Relaxed structures: P4/mmm CoPt(100) on Cmc21 Y3GaO6(110)

4 cells of CoPt(100) on 1 of Y3GaO6(110), with [010] along [001]; the film is strained by +1.0% and −4.7% in the plane and +2.1% along its normal. The learned potential PET-MAD placed the film on the substrate, for up to three pairs of terminations. DFT then relaxed up to 6 Å on each side of the interface, with the rest of the substrate held and the rest of the film rigid, and the same atoms of each slab alone.

The interface (20 Co, 6 Ga, 36 O, 20 Pt and 18 Y atoms), relaxed in r2SCAN+rVV10:
100
Lattice="5.3959 0 0 0 7.0733 0 0 0 48" pbc="T T F"
O 1.513 6.769 7.135
O 1.373 2.819 7.378
Y 2.256 4.748 7.416
Ga 2.205 1.254 7.867
O 3.992 1.378 8.197
O 3.93 4.736 8.68
Y 5.176 6.663 8.792
O 1.176 4.93 9.239
Y 5.353 3.001 9.325
O 1.268 1.089 9.556
O 3.994 6.801 10.689
Y 2.69 4.803 10.853
O 3.917 2.923 11.062
O 1.214 3.186 11.362
Y 2.436 1.34 11.463
O 1.395 6.394 12.078
Ga 4.977 6.576 12.239
O 4.008 5.096 12.843
Y 5.145 3.146 12.967
O 4.201 0.837 13.303
O 1.503 1.512 13.842
Y 2.447 6.276 14.178
O 1.31 4.327 14.302
Ga 2.279 2.847 14.906
O 4.099 3.04 15.06
Y 5.145 1.023 15.63
O 3.918 6.235 15.798
O 1.22 6.527 16.03
Y 0 4.613 16.314
O 1.31 2.587 16.483
O 4.008 1.337 17.557
Y 2.698 6.385 17.727
O 3.918 4.471 18.011
O 1.22 4.762 18.243
Y 2.447 2.901 18.411
O 1.402 0.884 18.981
Ga 4.977 1.077 19.135
O 4.008 6.67 19.739
Y 5.145 4.721 19.863
O 4.201 2.412 20.199
O 1.503 3.087 20.738
Y 2.447 0.778 21.074
O 1.31 5.902 21.198
Ga 2.28 4.425 21.779
O 4.094 4.612 21.959
Y 5.146 2.593 22.539
O 3.915 0.753 22.68
O 1.22 1.013 22.945
Y 5.389 6.196 23.195
O 1.314 4.179 23.347
O 4.007 2.865 24.469
Y 2.667 0.925 24.657
O 3.883 6.095 24.83
Y 2.487 4.398 25.242
O 1.223 6.293 25.218
O 1.366 2.511 25.817
Ga 4.989 2.68 26.083
O 4.078 1.171 26.66
Y 5.079 6.297 26.667
O 4.249 4.222 26.833
Co 3.883 1.112 28.624
Co 3.801 4.439 28.705
Co 1.29 1.06 28.789
Co 1.22 4.5 28.807
Pt 2.603 6.325 29.889
Pt 5.279 6.332 29.852
Pt 2.572 2.766 30.047
Pt 5.255 2.76 29.985
Co 3.973 4.57 31.328
Co 1.247 0.992 31.386
Co 3.968 0.984 31.366
Co 1.247 4.556 31.388
Pt 2.632 2.782 32.737
Pt 5.316 2.791 32.725
Pt 2.629 6.309 32.696
Pt 5.316 6.304 32.704
Co 1.283 1.01 34.079
Co 3.981 1.01 34.079
Co 1.283 4.547 34.079
Co 3.981 4.547 34.079
Pt 2.632 2.778 35.442
Pt 5.329 2.778 35.442
Pt 2.632 6.315 35.442
Pt 5.329 6.315 35.442
Co 1.283 1.01 36.805
Co 3.981 1.01 36.805
Co 1.283 4.547 36.805
Co 3.981 4.547 36.805
Pt 2.632 2.778 38.169
Pt 5.329 2.778 38.169
Pt 2.632 6.315 38.169
Pt 5.329 6.315 38.169
Co 1.283 1.01 39.532
Co 3.981 1.01 39.532
Co 1.283 4.547 39.532
Co 3.981 4.547 39.532
Pt 2.632 2.778 40.895
Pt 5.329 2.778 40.895
Pt 2.632 6.315 40.895
Pt 5.329 6.315 40.895

The strained slab of P4/mmm CoPt(100) alone (20 Co and 20 Pt atoms), relaxed in r2SCAN+rVV10:
40
Lattice="5.3959 0 0 0 7.0733 0 0 0 25.6" pbc="T T F"
Co 1.274 1.02 6.821
Co 3.971 1.02 6.821
Co 1.274 4.557 6.821
Co 3.971 4.557 6.821
Pt 2.643 2.788 7.996
Pt 5.341 2.788 7.996
Pt 2.643 6.325 7.996
Pt 5.341 6.325 7.996
Co 1.25 1.02 9.436
Co 3.948 1.02 9.436
Co 1.25 4.557 9.436
Co 3.948 4.557 9.436
Pt 2.572 2.788 10.76
Pt 5.27 2.788 10.76
Pt 2.572 6.325 10.76
Pt 5.27 6.325 10.76
Co 1.237 1.02 12.118
Co 3.935 1.02 12.118
Co 1.237 4.557 12.118
Co 3.935 4.557 12.118
Pt 2.586 2.788 13.482
Pt 5.284 2.788 13.482
Pt 2.586 6.325 13.482
Pt 5.284 6.325 13.482
Co 1.237 1.02 14.845
Co 3.935 1.02 14.845
Co 1.237 4.557 14.845
Co 3.935 4.557 14.845
Pt 2.586 2.788 16.208
Pt 5.284 2.788 16.208
Pt 2.586 6.325 16.208
Pt 5.284 6.325 16.208
Co 1.237 1.02 17.572
Co 3.935 1.02 17.572
Co 1.237 4.557 17.572
Co 3.935 4.557 17.572
Pt 2.586 2.788 18.935
Pt 5.284 2.788 18.935
Pt 2.586 6.325 18.935
Pt 5.284 6.325 18.935

The strained slab of P4/mmm CoPt(100) alone (20 Co and 20 Pt atoms), relaxed in r2SCAN+rVV10:
40
Lattice="5.3959 0 0 0 7.0733 0 0 0 25.6" pbc="T T F"
Pt 1.245 1.036 6.722
Pt 3.943 1.036 6.722
Pt 1.245 4.573 6.722
Pt 3.943 4.573 6.722
Co 2.592 2.804 8.018
Co 5.29 2.804 8.018
Co 2.592 6.341 8.018
Co 5.29 6.341 8.018
Pt 1.241 1.036 9.423
Pt 3.939 1.036 9.423
Pt 1.241 4.573 9.423
Pt 3.939 4.573 9.423
Co 2.592 2.804 10.799
Co 5.29 2.804 10.799
Co 2.592 6.341 10.799
Co 5.29 6.341 10.799
Pt 1.248 1.036 12.118
Pt 3.946 1.036 12.118
Pt 1.248 4.573 12.118
Pt 3.946 4.573 12.118
Co 2.597 2.804 13.482
Co 5.295 2.804 13.482
Co 2.597 6.341 13.482
Co 5.295 6.341 13.482
Pt 1.248 1.036 14.845
Pt 3.946 1.036 14.845
Pt 1.248 4.573 14.845
Pt 3.946 4.573 14.845
Co 2.597 2.804 16.208
Co 5.295 2.804 16.208
Co 2.597 6.341 16.208
Co 5.295 6.341 16.208
Pt 1.248 1.036 17.572
Pt 3.946 1.036 17.572
Pt 1.248 4.573 17.572
Pt 3.946 4.573 17.572
Co 2.597 2.804 18.935
Co 5.295 2.804 18.935
Co 2.597 6.341 18.935
Co 5.295 6.341 18.935
